Relaxed surfaces of Ac5Rh2 (C2/c)

Miller indices refer to the conventional cell with roughly a = 18.2 Å, b = 6.9 Å, c = 7.7 Å, beta = 96.9°. A slab's termination, or an adsorbate's site, needn't be the most stable one. Unless it was free, the lattice is the bulk crystal's, which may come from another functional.

A (100) slab (20 Ac and 8 Rh atoms), relaxed in r2SCAN:
28
Lattice="6.9439 0 0 0 7.7188 0 0 0 32.542" pbc="T T F"
Ac 6.441 3.443 8.017
Ac 0.503 7.302 8.017
Rh 5.721 1.292 9.815
Rh 1.223 5.151 9.815
Ac 2.863 2.56 9.891
Ac 4.081 6.42 9.891
Ac 6.457 3.68 11.784
Ac 0.487 7.54 11.784
Ac 4.068 0.89 13.415
Ac 2.876 4.75 13.415
Rh 1.401 2.17 13.796
Rh 5.543 6.029 13.796
Ac 6.496 3.794 15.595
Ac 0.448 7.654 15.595
Ac 3.024 2.531 16.947
Ac 3.92 6.391 16.947
Rh 2.071 0.296 18.746
Rh 4.873 4.156 18.746
Ac 6.348 1.576 19.127
Ac 0.596 5.435 19.127
Ac 2.985 2.645 20.758
Ac 3.959 6.505 20.758
Rh 4.694 1.174 22.727
Ac 6.335 3.765 22.651
Rh 2.249 5.033 22.727
Ac 0.609 7.625 22.651
Ac 2.969 2.883 24.525
Ac 3.975 6.742 24.525

A (310) slab (30 Ac and 12 Rh atoms), relaxed in r2SCAN with the first 14 atoms held:
42
Lattice="7.7188 0 0 -1.0505 13.8247 0 0 0 28.7355" pbc="T T F"
Rh 5.192 4.372 12.466
Ac 0.9 10.033 12.496
Ac 3.688 7.075 12.759
Ac -0.171 6.37 13.374
Ac 2.617 3.412 13.637
Rh 6.043 9.073 13.667
Ac 6.476 2.504 14.429
Ac 2.54 13.154 14.441
Ac 6.4 12.446 15.058
Rh 1.333 1.214 15.222
Rh 2.184 7 15.477
Ac 3.785 9.592 15.64
Ac 4.759 5.71 16.27
Ac -0.074 8.885 16.258
Ac 1.565 1.456 8.034
Ac 3.867 12.548 8.146
Ac -0.082 11.652 8.883
Ac 2.698 8.653 8.978
Rh 5.175 10.014 8.968
Rh 7.108 0.546 9.38
Ac 3.46 4.655 9.902
Ac 6.556 7.719 9.895
Ac 7.4 3.861 10.445
Rh 2.141 12.36 10.706
Rh 1.433 6.701 10.815
Ac 4.762 1.108 11.107
Ac 4.743 11.038 11.644
Ac 0.985 0.373 11.774
Rh 4.175 12.807 17.005
Ac 3.738 1.884 17.236
Ac 0.949 4.775 17.198
Ac 7.53 1.124 17.932
Ac 1.615 12.096 18.249
Rh 6.128 4.098 18.55
Ac 2.561 7.998 18.967
Rh 0.194 9.569 18.987
Ac 5.443 11.165 19.051
Rh 2.173 1.799 19.659
Ac 6.516 7.087 19.712
Ac 3.776 4.315 20.251
Ac -0.085 3.341 20.94
Ac 4.262 0.57 20.951

A (311) slab (30 Ac and 12 Rh atoms), relaxed in r2SCAN with the first 17 atoms held:
42
Lattice="10.3825 0 0 -4.1974 12.4084 0 0 0 27.146" pbc="T T F"
Ac 0.078 2.086 11.682
Ac 5.225 6.887 11.682
Ac 3.054 11.876 11.933
Ac 0.026 9.395 12.036
Rh 2.94 8.795 12.314
Rh -2.733 8.431 12.706
Ac -1.661 5.605 13.062
Ac 3.828 3.509 13.204
Rh 4.901 0.684 13.56
Rh 9.61 0.319 13.952
Ac -2.056 12.127 14.23
Ac 5.298 9.646 14.333
Ac 7.325 2.227 14.583
Ac 2.089 7.029 14.583
Ac 0.581 3.373 15.464
Ac 1.619 10.98 15.464
Ac -1.59 8.362 15.714
Ac -0.647 11.169 7.796
Ac 8.893 0.312 8.212
Ac 1.702 3.094 8.292
Rh 1.314 0.363 9.131
Rh 1.911 11.929 9.213
Ac -1.744 6.976 9.326
Ac 2.763 9.18 9.255
Ac 6.695 3.301 10.104
Rh -0.934 4.433 10.115
Rh 3.705 3.925 10.398
Ac 3.803 0.827 10.733
Ac 6.752 10.422 10.748
Ac 1.579 5.779 10.971
Ac 5.705 5.828 15.958
Rh 3.003 4.654 16.124
Rh -1.751 5.521 16.747
Ac 4.016 2.132 16.924
Ac 5.665 12.383 16.979
Rh 1.015 8.774 17.18
Rh 6.639 9.54 17.367
Ac 0.851 6.09 18.179
Ac 3.759 9.04 18.162
Ac 7.962 3.386 18.284
Ac -0.999 10.665 18.522
Ac 7.356 7.313 19.041
